Relaxed structures from a DFT study of CH3C adsorbed on Si-terminated tetragonal MoSi2(112)

They can include metastable forms and reference structures, such as a clean host or a free molecule. Learned potentials proposed many of the starting structures, and made any amorphous part.

A slab (C2H3Mo24Si60), relaxed in rev-vdW-DF2 with the first 48 atoms held:
89
Lattice="12.8556 0 0 -3.222 9.6417 0 0 0 25" pbc="T T F"
Si 3.178 3.18 6
Si 9.606 3.18 6
Si -0.039 6.394 6
Si 6.389 6.394 6
Si 3.172 9.608 6
Si 9.6 9.608 6
Si 5.609 2.397 6.673
Si 12.036 2.397 6.673
Si 2.392 5.611 6.673
Si 8.82 5.611 6.673
Si -0.825 8.825 6.673
Si 5.603 8.825 6.673
Mo 1.581 1.583 7.321
Mo 8.009 1.583 7.321
Mo 4.793 4.797 7.321
Mo 11.22 4.797 7.321
Mo 1.576 8.011 7.321
Mo 8.004 8.011 7.321
Si 3.982 0.769 7.968
Si 10.41 0.769 7.968
Si 0.765 3.983 7.968
Si 7.193 3.983 7.968
Si 3.977 7.197 7.968
Si 10.404 7.197 7.968
Si 3.196 3.199 8.641
Si 9.624 3.199 8.641
Si -0.02 6.413 8.641
Si 6.407 6.413 8.641
Si 3.191 9.627 8.641
Si 9.619 9.627 8.641
Mo 5.597 2.385 9.289
Mo 12.024 2.385 9.289
Mo 2.38 5.599 9.289
Mo 8.808 5.599 9.289
Mo -0.836 8.813 9.289
Mo 5.591 8.813 9.289
Si 1.57 1.571 9.937
Si 7.997 1.571 9.937
Si 4.781 4.785 9.937
Si 11.209 4.785 9.937
Si 1.564 7.999 9.937
Si 7.992 7.999 9.937
Si 4 0.787 10.609
Si 10.428 0.787 10.609
Si 0.784 4.001 10.609
Si 7.212 4.001 10.609
Si 3.995 7.215 10.609
Si 10.423 7.215 10.609
Mo 3.182 3.192 11.258
Mo 9.611 3.19 11.266
Mo -0.028 6.409 11.267
Mo 6.404 6.402 11.281
Mo 3.2 9.627 11.317
Mo 9.607 9.614 11.256
Si 12.04 2.401 11.847
Si 2.396 5.606 11.841
Si 5.604 2.406 11.862
Si 8.825 5.601 11.852
Si -0.822 8.821 11.856
Si 5.6 8.821 11.913
Si 8.031 8.01 12.64
Si 1.552 1.582 12.725
Si 8.042 1.622 12.66
Si 4.774 4.817 12.698
Si 11.215 4.796 12.732
Si 1.546 8.009 12.72
Mo 3.998 0.821 13.165
Mo 10.459 0.804 13.16
Mo 0.799 4.016 13.169
Mo 7.221 4.022 13.175
Mo -2.417 7.24 13.176
Mo 4.013 7.222 13.192
Si 3.136 3.231 13.845
Si 6.265 0.069 13.859
Si 9.599 3.191 13.866
Si -0.07 6.441 13.87
Si 6.397 6.408 13.892
Si 9.562 9.626 13.857
Si 12.015 2.503 14.329
Si 8.85 5.674 14.334
Si 2.29 5.769 14.309
Si 5.438 2.676 14.355
Si 5.846 8.76 14.429
Si -0.93 9.046 14.353
C 4.077 8.71 14.988
C 3.628 8.411 16.407
H 2.55 8.184 16.455
H 4.17 7.543 16.818
H 3.821 9.271 17.071

A slab (C2H3Mo24Si60), relaxed in rev-vdW-DF2 with the first 48 atoms held:
89
Lattice="12.8556 0 0 -3.222 9.6417 0 0 0 25" pbc="T T F"
Si 3.178 3.18 6
Si 9.606 3.18 6
Si -0.039 6.394 6
Si 6.389 6.394 6
Si 3.172 9.608 6
Si 9.6 9.608 6
Si 5.609 2.397 6.673
Si 12.036 2.397 6.673
Si 2.392 5.611 6.673
Si 8.82 5.611 6.673
Si -0.825 8.825 6.673
Si 5.603 8.825 6.673
Mo 1.581 1.583 7.321
Mo 8.009 1.583 7.321
Mo 4.793 4.797 7.321
Mo 11.22 4.797 7.321
Mo 1.576 8.011 7.321
Mo 8.004 8.011 7.321
Si 3.982 0.769 7.968
Si 10.41 0.769 7.968
Si 0.765 3.983 7.968
Si 7.193 3.983 7.968
Si 3.977 7.197 7.968
Si 10.404 7.197 7.968
Si 3.196 3.199 8.641
Si 9.624 3.199 8.641
Si -0.02 6.413 8.641
Si 6.407 6.413 8.641
Si 3.191 9.627 8.641
Si 9.619 9.627 8.641
Mo 5.597 2.385 9.289
Mo 12.024 2.385 9.289
Mo 2.38 5.599 9.289
Mo 8.808 5.599 9.289
Mo -0.836 8.813 9.289
Mo 5.591 8.813 9.289
Si 1.57 1.571 9.937
Si 7.997 1.571 9.937
Si 4.781 4.785 9.937
Si 11.209 4.785 9.937
Si 1.564 7.999 9.937
Si 7.992 7.999 9.937
Si 4 0.787 10.609
Si 10.428 0.787 10.609
Si 0.784 4.001 10.609
Si 7.212 4.001 10.609
Si 3.995 7.215 10.609
Si 10.423 7.215 10.609
Mo 9.612 3.185 11.241
Mo 3.189 3.188 11.275
Mo -0.016 6.403 11.272
Mo 6.399 6.393 11.272
Mo 3.188 9.612 11.26
Mo 9.605 9.626 11.262
Si 5.615 8.826 11.846
Si -0.88 8.858 11.846
Si 5.615 2.402 11.861
Si 12.037 2.409 11.859
Si 2.348 5.611 11.875
Si 8.81 5.619 11.882
Si 11.241 4.776 12.583
Si 1.693 7.994 12.593
Si 1.601 1.565 12.725
Si 8.022 1.553 12.728
Si 4.818 4.773 12.715
Si 8.03 7.966 12.745
Mo 10.435 7.238 13.14
Mo 4.045 0.799 13.16
Mo 10.462 0.789 13.16
Mo 0.777 4.035 13.219
Mo 7.251 4.017 13.2
Mo 4.034 7.231 13.179
Si 9.684 3.058 13.803
Si 3.209 3.076 13.882
Si 6.447 6.329 13.885
Si 9.657 9.499 13.883
Si 3.234 9.559 13.862
Si -0.232 8.32 14.117
Si -0.456 2.161 14.325
Si 5.86 2.269 14.324
Si 2.734 5.419 14.3
Si 5.9 8.668 14.31
Si 9.351 5.287 14.399
Si -0.517 5.96 14.517
C 10.63 6.233 15.323
C 10.439 7.067 16.57
H 9.445 7.545 16.591
H -1.669 7.877 16.649
H 10.535 6.442 17.474
